Relaxed structures from a DFT study of interstitial H in amorphous In-Ga-Zn oxide (In:Ga:Zn = 2:3:1)

They can include metastable forms and reference structures, such as a clean host or a free molecule. Learned potentials proposed many of the starting structures, and made any amorphous part.

A periodic cell (Ga36HIn24O102Zn12, charge +1), relaxed in r2SCAN:
175
Lattice="12.9819 0 0 0 12.9819 0 0 0 12.9819" pbc="T T T"
O 0.406 9.494 0.18
Ga 8.634 4.766 0.348
Ga 2.857 3.198 0.628
O 2.313 12.112 0.555
O 7.142 3.772 0.84
O 3.609 9.026 0.76
O 7.04 10.809 0.891
O 6.603 7.898 1.032
Ga 8.859 10.593 0.967
In 1.101 0.793 1.083
O 12.87 2.535 1.081
Ga 0.382 6.064 1.062
O 11.779 7.185 1.142
O 4.374 4.136 1.195
O 1.825 4.64 1.211
In 11.441 9.215 1.237
O 10.136 4.176 1.256
Ga 3.285 5.805 1.346
In 6.799 12.867 1.307
O 9.324 8.824 1.393
In 3.919 11.022 1.448
Zn 1.75 9.024 1.566
Ga 5.005 8.276 1.809
O 10.391 1.076 1.939
O 1.694 7.145 1.897
O 2.791 1.842 1.958
Ga 5.88 3.903 2.198
Ga 8.011 7.823 2.232
O 4.901 12.65 2.198
Ga 9.877 2.785 2.442
O 8.513 6.051 2.498
O 4.344 6.736 2.517
O 12.584 5.225 2.598
In 10.658 6.153 2.586
O 9.73 11.165 2.586
Ga 12.812 3.415 2.654
O 5.056 9.765 2.882
O 12.626 9.902 2.915
O 7.97 0.349 3.037
Ga 4.202 1.174 2.951
O 2.476 10.343 3.022
O 5.707 2.254 3.085
O 0.807 12.968 3.082
Ga 9.775 12.868 3.202
O 8.36 3.096 3.483
Ga 0.903 11.172 3.481
O 6.173 5.003 3.614
O 11.244 3.075 3.695
Zn 1.569 7.056 3.829
O 7.931 8.728 3.837
O 10.767 7.938 3.894
O 0.967 2.878 4.01
Zn 9.436 9.904 4.044
Ga 7.168 1.63 4.113
Ga 7.996 4.874 4.105
Ga 1.522 1.167 4.349
O 2.457 5.427 4.333
Ga 3.99 9.774 4.376
In 4.454 6.18 4.528
O 3.356 1.005 4.594
O 9.848 5.403 4.611
Ga 12.127 9.047 4.553
O 10.592 0.095 4.849
O 3.289 8.092 4.766
O 6.004 0.219 4.851
O 0.463 7.941 5.146
Ga 11.097 4.166 5.187
Ga 1.341 4.293 5.18
O 0.606 10.942 5.304
O 6.102 7.277 5.412
O 10.904 10.201 5.392
Zn 9.954 7.186 5.508
Ga 7.153 8.799 5.528
O 5.671 10.073 5.505
O 12.66 4.962 5.732
O 8.178 10.732 5.725
Ga 6.651 11.731 5.721
Zn 12.033 12.053 5.744
O 0.849 0.467 5.925
O 7.79 1.868 5.898
O 7.507 4.66 5.986
O 3.158 10.606 5.971
In 4.71 0.96 6.341
In 9.726 1.299 6.289
O 4.636 5.267 6.442
In 2.073 8.54 6.409
Ga 1.882 11.922 6.466
O 10.451 3.214 6.617
O 2.071 3.415 6.596
Ga 6.363 5.947 6.626
O 8.561 8.055 6.596
Ga 7.221 3.167 7.128
In 9.759 10.731 7.125
O 10.891 7.159 7.256
O 5.807 12.231 7.331
O 3.039 0.345 7.408
O 1.817 6.42 7.367
O 5.483 2.508 7.497
In 12.71 6.299 7.523
In 4.737 10.249 7.481
O 9.448 12.774 7.649
In 1.365 1.797 7.677
O 12.262 1.524 7.84
In 3.173 4.826 7.798
O 11.742 11.422 7.827
O 3.679 8.475 7.98
O 0.724 8.842 8
Ga 11.406 3.14 8.235
Ga 9.412 7.693 8.246
O 1.475 11.569 8.245
O 6.657 6.341 8.334
O 6.409 9.243 8.278
O 7.975 3.543 8.715
O 12.349 4.581 8.72
Ga 0.11 10.426 8.676
O 9.517 9.53 8.879
In 11.054 0.17 8.983
O 2.888 3.248 9.131
In 2.162 7.596 9.2
O 4.13 11.232 9.213
O 10.315 2.158 9.324
Zn 4.737 2.548 9.325
In 5.37 7.671 9.274
Zn 5.727 12.515 9.294
Ga 2.735 12.68 9.262
O 3.754 6.158 9.624
Zn 7.589 9.85 9.586
O 1.5 1.103 9.669
O 9.131 6.637 9.73
O 0.253 6.804 9.732
In 7.488 5.17 9.855
O 4.389 0.748 10.073
O 7.059 11.633 10.369
O 12.565 10.28 10.477
Ga 12.776 5.174 10.595
O 10.065 12.209 10.621
Ga 9.292 2.605 10.73
Ga 1.914 2.669 10.682
O 5.494 3.81 10.679
O 7.804 1.461 10.785
Ga 3.696 10.388 10.815
O 2.26 8.897 10.906
O 5.008 9.016 10.944
In 10.288 10.03 10.944
O 2.401 11.794 10.931
O 6.18 6.438 10.998
O 0.325 3.482 11.117
Ga 8.305 12.733 11.122
Ga 4.491 5.332 11.212
O 11.127 5.035 11.425
Ga 10.116 6.559 11.351
O 11.033 8.152 11.441
O 8.076 9.321 11.423
O 8.36 4.014 11.509
In 0.152 8.151 11.475
O 2.9 4.227 11.689
H 2.209 4.892 11.892
Zn 6.425 10.373 12.035
In 3.862 0.234 12.142
O 10.423 2.032 12.089
In 6.594 2.699 12.058
Zn 3.648 8.076 12.065
In 0.772 11.28 12.081
O 0.654 6.224 12.204
Zn 7.277 7.604 12.169
O 2.458 1.812 12.334
O 4.663 11.258 12.296
Zn 11.853 3.246 12.482
O 8.804 6.449 12.646
O 3.96 6.369 12.68
O 12.664 12.839 12.82
O 5.661 1.104 12.949
In 10.654 0.164 12.972
O 10.521 10.752 12.975
O 8.575 12.687 12.972

A periodic cell (Ga36HIn24O102Zn12, charge +1), relaxed in HSE06:
175
Lattice="12.9819 0 0 0 12.9819 0 0 0 12.9819" pbc="T T T"
In 10.661 0.169 0.011
O 0.401 9.502 0.17
Ga 8.643 4.741 0.307
O 2.316 12.119 0.543
Ga 2.857 3.201 0.636
O 7.136 3.778 0.813
O 3.621 9.036 0.761
O 7.049 10.825 0.872
Ga 8.862 10.596 0.967
In 1.113 0.783 1.088
O 12.897 2.523 1.085
Ga 0.379 6.082 1.068
O 6.605 7.908 1.053
O 4.369 4.135 1.213
O 1.833 4.655 1.199
O 11.777 7.206 1.171
In 11.442 9.223 1.239
O 10.108 4.182 1.265
Ga 3.298 5.805 1.339
In 6.796 12.862 1.297
O 9.327 8.835 1.413
Zn 1.757 9.024 1.545
In 3.904 11.031 1.452
Ga 5.003 8.285 1.82
O 10.379 1.089 1.939
O 1.689 7.153 1.901
O 2.79 1.841 1.955
Ga 5.89 3.899 2.188
O 4.896 12.656 2.18
Ga 8.014 7.837 2.251
Ga 9.871 2.798 2.449
O 8.525 6.082 2.548
O 4.329 6.749 2.523
Ga 12.815 3.412 2.65
O 12.563 5.213 2.565
In 10.655 6.16 2.593
O 9.707 11.181 2.588
Ga 4.203 1.177 2.943
O 5.03 9.777 2.889
O 12.589 9.93 2.921
O 7.958 0.364 3.012
O 2.456 10.339 3.008
O 5.705 2.255 3.082
O 0.828 12.969 3.081
Ga 9.759 12.881 3.193
O 8.349 3.102 3.475
Ga 0.894 11.172 3.478
O 6.171 5.002 3.599
O 11.249 3.073 3.686
Zn 1.6 7.069 3.835
O 7.92 8.749 3.846
O 10.766 7.923 3.915
O 0.971 2.885 4.008
Ga 7.16 1.628 4.103
Ga 7.993 4.878 4.102
Zn 9.423 9.924 4.053
Ga 1.532 1.173 4.345
O 2.458 5.429 4.357
Ga 3.982 9.767 4.389
In 4.458 6.168 4.524
Ga 12.113 9.045 4.546
O 3.366 1.016 4.587
O 9.853 5.378 4.624
O 10.57 0.101 4.842
O 3.293 8.088 4.785
O 6.02 0.204 4.863
O 0.481 7.983 5.127
Ga 11.105 4.149 5.186
Ga 1.34 4.291 5.189
O 0.602 10.977 5.299
O 6.097 7.268 5.407
O 10.897 10.199 5.4
Zn 9.96 7.159 5.521
Ga 7.153 8.783 5.536
O 5.666 10.057 5.519
O 12.658 4.96 5.733
Ga 6.643 11.707 5.731
Zn 12.011 12.044 5.737
O 8.171 10.716 5.755
O 0.863 0.489 5.924
O 7.79 1.883 5.879
O 7.484 4.664 5.975
O 3.149 10.602 5.973
In 4.711 0.935 6.332
In 9.701 1.292 6.276
O 4.623 5.271 6.442
In 2.068 8.53 6.417
Ga 1.875 11.928 6.466
O 10.494 3.165 6.606
O 2.037 3.429 6.628
Ga 6.35 5.949 6.63
O 8.551 8.018 6.603
Ga 7.196 3.17 7.107
In 9.762 10.726 7.13
O 10.91 7.164 7.266
O 5.794 12.21 7.33
O 3.046 0.338 7.398
O 1.798 6.424 7.383
O 5.477 2.481 7.472
In 12.702 6.264 7.543
In 4.725 10.235 7.486
O 9.454 12.768 7.624
In 1.371 1.781 7.669
In 3.164 4.843 7.795
O 11.73 11.417 7.834
O 12.288 1.509 7.906
O 3.67 8.47 7.979
O 0.751 8.869 8.014
Ga 11.411 3.116 8.244
Ga 9.424 7.689 8.243
O 1.454 11.604 8.244
O 6.62 6.331 8.339
O 6.387 9.24 8.299
O 7.931 3.552 8.694
O 12.317 4.576 8.734
Ga 0.112 10.441 8.681
O 9.513 9.525 8.869
In 11.031 0.162 8.972
O 2.932 3.293 9.143
In 2.158 7.607 9.203
O 4.114 11.223 9.21
O 10.285 2.147 9.304
Zn 4.752 2.545 9.312
In 5.362 7.672 9.284
Zn 5.722 12.493 9.293
Ga 2.74 12.682 9.26
O 3.75 6.18 9.634
Zn 7.592 9.848 9.586
O 1.554 1.136 9.658
O 9.13 6.626 9.716
O 0.263 6.802 9.734
In 7.487 5.17 9.84
O 4.401 0.74 10.072
O 7.064 11.633 10.375
O 12.567 10.284 10.48
Ga 12.778 5.187 10.606
O 10.059 12.186 10.597
Ga 9.312 2.588 10.742
Ga 1.955 2.692 10.676
O 5.501 3.805 10.69
O 7.827 1.454 10.812
Ga 3.684 10.389 10.816
O 2.259 8.89 10.911
O 5 9.023 10.943
In 10.286 10.022 10.948
O 2.387 11.792 10.926
O 6.19 6.434 10.992
O 0.362 3.503 11.106
Ga 8.316 12.72 11.128
Ga 4.501 5.335 11.205
Ga 10.115 6.554 11.336
O 11.132 5.039 11.425
O 11.034 8.146 11.409
O 8.08 9.319 11.422
O 8.371 4.001 11.488
In 0.146 8.158 11.47
O 2.917 4.236 11.699
H 2.227 4.893 11.903
In 6.598 2.69 12.046
Zn 6.416 10.38 12.026
In 3.869 0.238 12.133
O 10.47 2.013 12.069
Zn 3.656 8.077 12.069
In 0.767 11.284 12.078
O 0.633 6.246 12.212
Zn 7.282 7.597 12.184
O 2.487 1.824 12.33
O 4.646 11.265 12.292
Zn 11.914 3.207 12.457
O 8.809 6.434 12.636
O 3.975 6.368 12.678
O 12.661 12.822 12.848
O 5.679 1.092 12.933
O 10.519 10.737 12.973
O 8.599 12.682 12.972

A periodic cell (Ga36HIn24O102Zn12, charge +1), relaxed in r2SCAN:
175
Lattice="12.9819 0 0 0 12.9819 0 0 0 12.9819" pbc="T T T"
In 10.634 0.177 0.016
O 10.472 10.773 0
O 0.366 9.472 0.215
Ga 8.584 4.748 0.315
Ga 3.062 3.079 0.513
O 2.255 12.019 0.612
O 3.601 9.004 0.748
O 7.02 3.837 0.771
O 1.799 4.568 0.813
O 7.003 10.849 0.896
O 6.589 7.915 1.03
Ga 8.814 10.619 0.986
In 1.103 0.786 1.089
O 12.815 2.492 1.097
Ga 0.193 6.232 1.092
O 11.648 7.273 1.24
O 10.043 4.224 1.315
Ga 3.253 5.819 1.315
In 11.392 9.31 1.296
In 6.771 12.915 1.3
O 9.277 8.857 1.405
O 4.234 4.185 1.482
Zn 1.758 9 1.546
In 3.905 11.014 1.462
Ga 5.002 8.297 1.816
O 2.828 1.839 1.923
O 1.678 7.077 1.881
O 10.357 1.099 1.956
Ga 5.87 3.915 2.227
O 4.885 12.653 2.195
Ga 7.975 7.869 2.262
Ga 9.822 2.798 2.455
O 12.549 5.201 2.528
O 4.295 6.777 2.497
Ga 12.729 3.382 2.648
O 8.448 6.107 2.586
In 10.579 6.147 2.637
O 9.739 11.172 2.594
O 5.045 9.777 2.896
O 7.96 0.348 3.041
Ga 4.199 1.179 2.961
O 12.603 9.928 2.951
O 2.461 10.292 3.041
O 5.721 2.237 3.065
O 0.83 12.97 3.1
Ga 9.766 12.877 3.216
O 8.299 3.127 3.467
Ga 0.913 11.172 3.495
O 6.142 5.009 3.643
O 11.193 3.083 3.714
Zn 1.599 7.098 3.846
O 10.738 7.95 3.939
O 7.895 8.794 3.852
O 0.941 2.883 3.973
Ga 7.163 1.628 4.121
Ga 7.965 4.902 4.127
Zn 9.416 9.941 4.086
O 2.434 5.415 4.255
Ga 1.513 1.182 4.367
Ga 3.983 9.765 4.396
In 4.444 6.165 4.493
O 3.352 1.032 4.601
O 9.84 5.402 4.638
Ga 12.107 9.055 4.576
O 3.282 8.079 4.786
O 10.601 0.098 4.854
O 6 0.218 4.862
Ga 1.328 4.298 5.143
O 0.465 7.963 5.145
Ga 11.088 4.171 5.213
O 0.614 10.956 5.322
O 6.096 7.273 5.397
O 10.901 10.22 5.421
Zn 9.947 7.185 5.544
Ga 7.139 8.794 5.55
O 5.663 10.071 5.527
O 12.656 4.978 5.717
Ga 6.643 11.732 5.738
O 8.179 10.751 5.753
Zn 12.038 12.056 5.757
O 0.851 0.484 5.942
O 7.823 1.868 5.885
O 7.502 4.669 5.992
O 3.151 10.597 5.994
In 4.708 0.965 6.346
In 9.749 1.295 6.303
O 4.611 5.265 6.405
In 2.064 8.552 6.431
Ga 1.882 11.938 6.482
O 10.47 3.21 6.641
O 2.06 3.425 6.556
Ga 6.333 5.942 6.616
O 8.552 8.058 6.614
Ga 7.267 3.163 7.128
In 9.756 10.742 7.156
O 10.885 7.143 7.289
O 5.796 12.227 7.345
O 3.043 0.35 7.417
O 1.805 6.434 7.358
O 5.523 2.507 7.473
In 12.708 6.283 7.539
In 4.732 10.242 7.507
In 1.386 1.833 7.702
O 9.459 12.787 7.674
O 12.281 1.515 7.85
In 3.161 4.839 7.769
O 11.742 11.418 7.852
O 3.68 8.46 8.003
O 0.726 8.847 8.029
Ga 11.427 3.131 8.253
O 6.629 6.323 8.323
Ga 9.397 7.69 8.267
O 6.397 9.223 8.294
O 1.467 11.584 8.261
O 8.107 3.553 8.664
O 12.411 4.549 8.737
Ga 0.114 10.431 8.699
O 9.5 9.529 8.894
In 11.073 0.164 9.005
O 2.898 3.261 9.08
In 2.171 7.58 9.218
O 4.117 11.232 9.235
Zn 4.748 2.557 9.286
In 5.368 7.642 9.305
Zn 5.714 12.517 9.305
Ga 2.724 12.687 9.277
O 10.384 2.15 9.383
O 3.731 6.105 9.625
Zn 7.568 9.849 9.597
O 1.536 1.142 9.689
O 9.104 6.627 9.738
O 0.268 6.803 9.748
In 7.475 5.137 9.823
O 4.39 0.765 10.077
O 5.698 3.86 10.446
O 7.046 11.636 10.381
O 12.565 10.272 10.502
Ga 12.803 5.189 10.611
O 10.057 12.198 10.628
Ga 9.318 2.613 10.747
Ga 2.064 2.676 10.733
O 7.825 1.467 10.775
Ga 3.668 10.371 10.829
O 2.262 8.883 10.926
O 2.38 11.787 10.945
O 6.162 6.43 11.012
O 5.001 9.017 10.956
In 10.246 10.017 10.967
Ga 8.304 12.735 11.119
O 0.524 3.599 11.225
Ga 4.471 5.205 11.173
Ga 10.11 6.526 11.344
O 11.131 4.997 11.385
O 11.005 8.134 11.415
In 0.122 8.207 11.442
O 8.058 9.324 11.434
O 8.367 4.006 11.51
O 3.447 3.695 11.735
In 6.546 2.706 11.97
Zn 6.406 10.373 12.042
In 3.83 0.212 12.131
O 10.451 2.05 12.115
Zn 3.688 8.023 12.059
In 0.764 11.273 12.127
Zn 7.277 7.585 12.167
O 0.519 6.302 12.27
O 4.641 11.256 12.307
O 2.294 1.623 12.381
Zn 11.96 3.176 12.42
O 3.845 6.269 12.6
O 8.811 6.444 12.66
O 5.603 1.163 12.947
H 1.574 4.778 12.864
O 12.629 12.806 12.871
O 8.548 12.724 12.976

A periodic cell (Ga36HIn24O102Zn12, charge +1), relaxed in HSE06:
175
Lattice="12.9819 0 0 0 12.9819 0 0 0 12.9819" pbc="T T T"
In 10.646 0.182 0.035
O 0.362 9.472 0.206
Ga 8.591 4.737 0.291
Ga 3.058 3.089 0.513
O 2.244 12.006 0.61
O 7.021 3.838 0.755
O 1.811 4.582 0.81
O 3.617 9.014 0.75
O 7.014 10.861 0.877
Ga 8.82 10.623 0.984
In 1.125 0.776 1.083
O 12.845 2.48 1.103
Ga 0.188 6.253 1.098
O 6.591 7.922 1.053
O 10.023 4.229 1.32
Ga 3.265 5.824 1.31
O 11.647 7.289 1.269
In 11.395 9.315 1.293
In 6.769 12.906 1.288
O 9.284 8.87 1.427
O 4.237 4.188 1.48
Zn 1.769 8.999 1.525
In 3.891 11.024 1.466
Ga 5.002 8.308 1.83
O 2.833 1.843 1.916
O 1.676 7.082 1.883
O 10.347 1.113 1.953
Ga 5.875 3.915 2.216
O 4.881 12.662 2.175
Ga 7.983 7.878 2.276
Ga 9.82 2.812 2.46
O 12.535 5.194 2.502
O 4.283 6.79 2.506
Ga 12.74 3.381 2.644
O 8.466 6.13 2.621
O 9.712 11.191 2.597
In 10.582 6.15 2.65
O 5.018 9.791 2.903
O 7.947 0.367 3.014
Ga 4.2 1.184 2.952
O 12.565 9.959 2.955
O 2.442 10.286 3.032
O 5.714 2.246 3.069
O 0.852 12.974 3.095
Ga 9.749 12.893 3.205
O 8.295 3.13 3.464
Ga 0.904 11.175 3.487
O 6.143 5.016 3.623
O 11.203 3.086 3.701
Zn 1.623 7.106 3.85
O 7.889 8.805 3.861
O 0.947 2.889 3.976
O 10.742 7.93 3.961
Ga 7.154 1.627 4.11
Ga 7.961 4.902 4.123
Zn 9.399 9.962 4.093
O 2.436 5.419 4.284
Ga 1.522 1.186 4.363
Ga 3.97 9.76 4.407
In 4.448 6.157 4.492
O 3.362 1.04 4.593
O 9.845 5.378 4.648
Ga 12.094 9.055 4.567
O 10.575 0.106 4.847
O 3.286 8.077 4.804
O 6.016 0.204 4.872
O 0.483 8.007 5.124
Ga 11.096 4.153 5.212
Ga 1.327 4.297 5.155
O 0.607 10.995 5.313
O 6.09 7.266 5.396
O 10.892 10.217 5.427
O 5.657 10.055 5.539
Zn 9.952 7.159 5.558
Ga 7.138 8.778 5.554
O 12.652 4.976 5.721
Ga 6.633 11.707 5.746
Zn 12.012 12.047 5.746
O 8.172 10.736 5.779
O 0.865 0.51 5.943
O 7.817 1.884 5.866
O 7.476 4.674 5.978
O 3.139 10.594 5.997
In 4.709 0.942 6.336
In 9.715 1.287 6.294
O 4.599 5.27 6.406
In 2.059 8.541 6.439
Ga 1.872 11.944 6.482
O 10.517 3.156 6.628
O 2.03 3.44 6.589
Ga 6.319 5.945 6.621
O 8.541 8.024 6.62
Ga 7.238 3.169 7.107
In 9.758 10.733 7.161
O 10.9 7.145 7.3
O 5.784 12.207 7.342
O 3.05 0.341 7.407
O 5.515 2.482 7.45
O 1.784 6.436 7.375
In 4.719 10.227 7.511
In 12.698 6.25 7.56
O 9.466 12.777 7.649
In 1.398 1.818 7.698
In 3.152 4.856 7.767
O 12.314 1.5 7.927
O 11.73 11.409 7.861
O 3.669 8.455 8.003
O 0.751 8.87 8.041
Ga 11.433 3.104 8.262
O 6.59 6.309 8.332
Ga 9.405 7.685 8.265
O 6.373 9.219 8.317
O 1.448 11.615 8.261
O 8.064 3.566 8.639
Ga 0.116 10.443 8.705
O 12.378 4.544 8.751
O 9.494 9.522 8.885
In 11.051 0.156 8.994
O 2.937 3.301 9.089
In 2.165 7.591 9.221
O 4.103 11.223 9.232
Zn 4.762 2.558 9.274
In 5.358 7.641 9.316
Zn 5.713 12.495 9.299
Ga 2.73 12.686 9.275
O 10.339 2.137 9.35
O 3.725 6.127 9.635
Zn 7.569 9.848 9.597
O 1.594 1.17 9.68
O 9.097 6.617 9.725
In 7.465 5.132 9.814
O 0.276 6.8 9.754
O 4.409 0.759 10.072
O 7.052 11.638 10.386
O 5.702 3.853 10.467
O 12.572 10.27 10.507
Ga 12.801 5.196 10.621
O 10.052 12.172 10.603
Ga 2.095 2.695 10.727
O 7.852 1.46 10.805
Ga 9.341 2.598 10.762
Ga 3.658 10.374 10.831
O 2.262 8.878 10.929
O 2.371 11.787 10.944
O 6.164 6.427 11.007
O 4.995 9.024 10.958
In 10.239 10.007 10.971
Ga 8.318 12.723 11.125
O 0.546 3.611 11.213
Ga 4.472 5.209 11.169
Ga 10.104 6.522 11.327
O 11.134 5.008 11.385
O 11.005 8.13 11.387
In 0.115 8.21 11.437
O 8.061 9.322 11.433
O 8.382 3.994 11.496
O 3.449 3.706 11.742
In 6.562 2.7 11.967
Zn 6.398 10.381 12.034
In 3.85 0.219 12.112
O 10.508 2.025 12.085
Zn 3.69 8.027 12.062
In 0.762 11.273 12.127
Zn 7.274 7.579 12.179
O 0.508 6.316 12.278
O 4.625 11.266 12.306
O 2.322 1.62 12.378
Zn 12.018 3.141 12.409
O 3.855 6.272 12.601
O 8.81 6.434 12.646
O 5.63 1.15 12.929
H 1.581 4.807 12.87
O 12.631 12.794 12.888
O 10.475 10.758 12.98
O 8.576 12.714 12.977

A periodic cell (Ga36HIn24O102Zn12, charge +1), relaxed in r2SCAN:
175
Lattice="12.9819 0 0 0 12.9819 0 0 0 12.9819" pbc="T T T"
In 10.638 0.102 0.031
O 10.538 10.786 0.002
O 0.323 9.476 0.154
Ga 8.533 4.916 0.492
Ga 2.858 3.182 0.565
O 7.046 3.876 0.823
O 3.595 9.025 0.755
O 2.038 11.778 0.756
O 7.016 10.818 0.899
O 6.565 7.913 1.03
Ga 8.842 10.622 0.955
Ga 0.357 6.043 1.063
O 11.733 7.174 1.136
In 1.189 0.669 1.155
O 12.946 2.384 1.168
O 10.103 4.253 1.232
O 1.749 4.608 1.157
Ga 3.218 5.78 1.341
In 11.423 9.21 1.267
In 6.777 12.878 1.309
O 4.268 4.155 1.383
O 9.306 8.855 1.365
Zn 1.719 9.06 1.512
In 3.888 11.019 1.472
Ga 4.971 8.283 1.827
O 10.374 1.085 1.932
O 1.654 7.162 1.864
O 2.816 1.837 1.952
Ga 5.837 3.929 2.228
Ga 7.996 7.851 2.198
O 4.858 12.683 2.158
Ga 9.906 2.821 2.39
O 8.489 6.055 2.402
O 4.283 6.75 2.502
Ga 12.861 3.413 2.635
O 12.574 5.214 2.603
In 10.653 6.149 2.592
O 9.729 11.18 2.578
O 5.058 9.769 2.898
O 12.638 9.912 2.919
O 7.961 0.34 3.03
Ga 4.204 1.205 2.97
O 5.721 2.263 3.097
O 2.503 10.295 3.103
Ga 9.769 12.883 3.205
O 0.814 12.959 3.163
O 8.367 3.109 3.428
Ga 0.939 11.155 3.505
O 6.182 5.043 3.616
O 11.252 3.091 3.667
Zn 1.576 7.106 3.805
O 7.938 8.722 3.82
O 10.761 7.951 3.881
O 0.964 2.89 4.036
Ga 7.182 1.634 4.101
Ga 7.987 4.859 4.097
Zn 9.417 9.937 4.054
O 2.417 5.452 4.316
Ga 1.523 1.187 4.398
Ga 3.978 9.765 4.394
In 4.427 6.177 4.505
O 3.362 1.024 4.614
O 9.828 5.414 4.573
Ga 12.119 9.059 4.554
O 10.606 0.1 4.844
O 3.286 8.083 4.796
O 6.012 0.217 4.85
O 0.46 7.96 5.138
Ga 11.093 4.178 5.162
Ga 1.311 4.33 5.184
O 0.62 10.947 5.335
O 6.072 7.275 5.396
O 10.903 10.216 5.391
Zn 9.947 7.199 5.492
Ga 7.128 8.781 5.494
O 5.675 10.065 5.522
O 12.629 4.992 5.75
O 8.195 10.759 5.702
Ga 6.648 11.723 5.715
Zn 12.061 12.076 5.738
O 7.829 1.89 5.857
O 0.853 0.479 5.971
O 7.514 4.677 5.966
O 3.163 10.595 6.016
In 4.718 0.954 6.341
In 9.756 1.324 6.269
O 4.621 5.24 6.395
In 2.055 8.542 6.423
Ga 1.894 11.929 6.495
O 10.473 3.235 6.615
O 2.031 3.454 6.603
Ga 6.339 5.941 6.606
O 8.524 8.044 6.562
Ga 7.263 3.18 7.104
In 9.762 10.789 7.115
O 10.872 7.186 7.246
O 5.808 12.211 7.332
O 3.056 0.34 7.423
O 1.79 6.444 7.373
O 5.537 2.497 7.457
In 4.734 10.237 7.515
In 12.684 6.312 7.556
In 1.395 1.828 7.708
O 9.451 12.828 7.654
In 3.169 4.863 7.775
O 11.738 11.461 7.829
O 12.281 1.566 7.873
O 3.677 8.463 8.015
O 0.708 8.857 8.017
Ga 9.379 7.741 8.205
Ga 11.404 3.174 8.251
O 6.576 6.301 8.327
O 6.391 9.228 8.33
O 1.47 11.584 8.277
O 8.056 3.577 8.655
Ga 0.094 10.447 8.673
O 12.303 4.625 8.8
O 9.494 9.569 8.85
In 11.054 0.214 8.992
O 2.952 3.269 9.078
In 2.154 7.606 9.222
Zn 4.808 2.593 9.274
In 5.352 7.651 9.322
O 4.12 11.238 9.256
Zn 5.727 12.516 9.274
Ga 2.732 12.676 9.286
O 10.37 2.206 9.407
O 3.701 6.122 9.647
Zn 7.577 9.872 9.606
O 1.573 1.143 9.689
O 9.055 6.677 9.671
O 0.255 6.81 9.748
In 7.437 5.135 9.842
O 4.442 0.796 10.048
O 7.04 11.665 10.393
O 5.658 3.876 10.531
O 12.542 10.312 10.472
O 10.049 12.232 10.611
Ga 2.117 2.674 10.713
Ga 12.865 5.171 10.659
O 7.884 1.516 10.839
Ga 9.38 2.654 10.842
O 2.255 8.902 10.935
In 10.276 10.089 10.929
Ga 3.66 10.406 10.873
O 6.143 6.461 11.004
O 5.004 9.059 11.006
O 2.402 11.838 10.998
O 0.453 3.461 11.084
Ga 8.297 12.765 11.125
Ga 4.389 5.205 11.208
O 11.029 5.142 11.334
Ga 9.96 6.72 11.282
O 10.996 8.201 11.379
O 8.082 9.356 11.434
In 0.116 8.168 11.463
O 8.408 4.067 11.553
O 3.305 3.751 11.76
In 6.621 2.776 12.029
Zn 6.393 10.399 12.048
In 3.962 0.324 12.081
O 10.545 2.01 12.136
Zn 3.665 8.032 12.075
In 0.713 11.305 12.085
O 0.476 6.22 12.202
Zn 7.181 7.646 12.154
Zn 12.377 2.46 12.305
H 11 4.832 12.257
O 4.628 11.331 12.349
O 2.323 1.586 12.408
O 3.845 6.289 12.635
O 8.752 6.529 12.631
O 12.67 0.04 12.659
O 5.717 1.17 12.938
O 8.561 12.668 12.978
